Relaxed surfaces of ZrNb2C3 (Immm)

Miller indices refer to the conventional cell with roughly a = 3.2 Å, b = 4.6 Å, c = 9.7 Å. A slab's termination, or an adsorbate's site, needn't be the most stable one. Unless it was free, the lattice is the bulk crystal's, which may come from another functional.

A (010) slab (12 C, 8 Nb and 4 Zr atoms), relaxed in r2SCAN:
24
Lattice="3.2174 0 0 0 9.6525 0 0 0 21.8335" pbc="T T F"
Zr 0 0 7.51
C 1.609 1.681 7.504
C 1.609 4.826 7.498
C 1.609 7.971 7.504
Nb 0 3.244 7.686
Nb 0 6.409 7.686
C 0 0 9.685
C 0 3.184 9.745
C 0 6.469 9.745
Nb 1.609 1.572 9.809
Nb 1.609 8.08 9.809
Zr 1.609 4.826 9.853
Zr 0 0 11.98
Nb 0 3.254 12.024
Nb 0 6.398 12.024
C 1.609 1.642 12.089
C 1.609 4.826 12.148
C 1.609 8.01 12.089
Nb 1.609 1.582 14.148
Nb 1.609 8.07 14.148
C 0 0 14.335
C 0 3.145 14.33
Zr 1.609 4.826 14.324
C 0 6.508 14.33

A (010) slab with H added as an adsorbate (24 C, 1 H, 16 Nb and 8 Zr atoms), relaxed in r2SCAN with the first 24 atoms held:
49
Lattice="6.4348 0 0 0 9.6525 0 0 0 21.8335" pbc="T T F"
C 1.609 4.826 6.248
C 4.826 4.826 6.248
Zr 0 0 6.26
Zr 3.217 0 6.26
C 1.609 1.681 6.254
C 4.826 1.681 6.254
C 1.609 7.971 6.254
C 4.826 7.971 6.254
Nb 0 3.244 6.436
Nb 3.217 3.244 6.436
Nb 0 6.409 6.436
Nb 3.217 6.409 6.436
C 0 0 8.435
C 3.217 0 8.435
C 0 3.184 8.495
C 3.217 3.184 8.495
C 0 6.469 8.495
C 3.217 6.469 8.495
Nb 1.609 1.572 8.559
Nb 4.826 1.572 8.559
Zr 1.609 4.826 8.603
Zr 4.826 4.826 8.603
Nb 1.609 8.08 8.559
Nb 4.826 8.08 8.559
Zr 3.218 0.003 10.724
Nb 3.217 3.267 10.75
Zr 0 9.646 10.72
C 1.606 1.638 10.838
C 4.829 1.638 10.838
Nb 0 3.252 10.769
Nb 0 6.4 10.753
Nb 3.217 6.403 10.76
C 1.611 8.012 10.833
C 4.824 8.012 10.833
C 1.611 4.826 10.897
C 4.824 4.826 10.897
Nb 1.58 1.549 12.885
Nb 4.856 1.549 12.885
Nb 1.614 8.071 12.889
Nb 4.821 8.071 12.889
C 0 3.136 13.075
Zr 1.585 4.859 13.056
Zr 4.85 4.859 13.056
C 0 6.496 13.084
C 3.218 6.504 13.076
C 0.001 9.65 13.097
C 3.218 9.633 13.084
C 3.218 3.116 13.176
H 3.219 3.597 14.205

A (010) slab (24 C, 16 Nb and 8 Zr atoms), relaxed in HSE06+D4 with the first 24 atoms held:
48
Lattice="6.4348 0 0 0 9.6525 0 0 0 21.8335" pbc="T T F"
C 1.609 4.826 6.248
C 4.826 4.826 6.248
Zr 0 0 6.26
Zr 3.217 0 6.26
C 1.609 1.681 6.254
C 4.826 1.681 6.254
C 1.609 7.971 6.254
C 4.826 7.971 6.254
Nb 0 3.244 6.436
Nb 3.217 3.244 6.436
Nb 0 6.409 6.436
Nb 3.217 6.409 6.436
C 0 0 8.435
C 3.217 0 8.435
C 0 3.184 8.495
C 3.217 3.184 8.495
C 0 6.469 8.495
C 3.217 6.469 8.495
Nb 1.609 1.572 8.559
Nb 4.826 1.572 8.559
Zr 1.609 4.826 8.603
Zr 4.826 4.826 8.603
Nb 1.609 8.08 8.559
Nb 4.826 8.08 8.559
Zr 0 0 10.698
Zr 3.217 0 10.698
Nb 0 3.263 10.746
Nb 3.217 3.263 10.746
Nb 0 6.389 10.746
Nb 3.217 6.389 10.746
C 1.609 1.638 10.787
C 4.826 1.638 10.787
C 1.609 8.014 10.787
C 4.826 8.014 10.787
C 1.609 4.826 10.857
C 4.826 4.826 10.857
Nb 1.609 1.581 12.829
Nb 4.826 1.581 12.829
Nb 1.609 8.072 12.829
Nb 4.826 8.072 12.829
C 0 0 13.023
C 3.217 0 13.023
C 0 3.143 13.008
C 3.217 3.143 13.008
Zr 1.609 4.826 13.013
Zr 4.826 4.826 13.013
C 0 6.509 13.008
C 3.217 6.509 13.008

A (010) slab with H added as an adsorbate (24 C, 1 H, 16 Nb and 8 Zr atoms), relaxed in HSE06+D4 with the first 24 atoms held:
49
Lattice="6.4348 0 0 0 9.6525 0 0 0 21.8335" pbc="T T F"
C 1.609 4.826 6.248
C 4.826 4.826 6.248
Zr 0 0 6.26
Zr 3.217 0 6.26
C 1.609 1.681 6.254
C 4.826 1.681 6.254
C 1.609 7.971 6.254
C 4.826 7.971 6.254
Nb 0 3.244 6.436
Nb 3.217 3.244 6.436
Nb 0 6.409 6.436
Nb 3.217 6.409 6.436
C 0 0 8.435
C 3.217 0 8.435
C 0 3.184 8.495
C 3.217 3.184 8.495
C 0 6.469 8.495
C 3.217 6.469 8.495
Nb 1.609 1.572 8.559
Nb 4.826 1.572 8.559
Zr 1.609 4.826 8.603
Zr 4.826 4.826 8.603
Nb 1.609 8.08 8.559
Nb 4.826 8.08 8.559
Zr 3.217 0.005 10.698
Nb 0 3.244 10.742
Nb 3.217 3.249 10.732
Nb 0 6.405 10.722
Nb 3.217 6.425 10.724
Zr 0 9.643 10.69
C 1.601 1.631 10.787
C 4.834 1.631 10.787
C 1.613 8.016 10.789
C 4.822 8.016 10.789
C 1.614 4.828 10.854
C 4.821 4.828 10.854
Nb 1.579 1.553 12.823
Nb 4.856 1.553 12.823
Nb 1.615 8.069 12.827
Nb 4.82 8.07 12.827
C 0 0.005 13.034
C 0 3.136 13.011
Zr 1.588 4.865 12.992
Zr 4.847 4.865 12.992
C 0 6.505 13.012
C 3.217 6.506 13.019
C 3.217 9.642 13.023
C 3.217 3.123 13.104
H 3.218 3.645 14.116
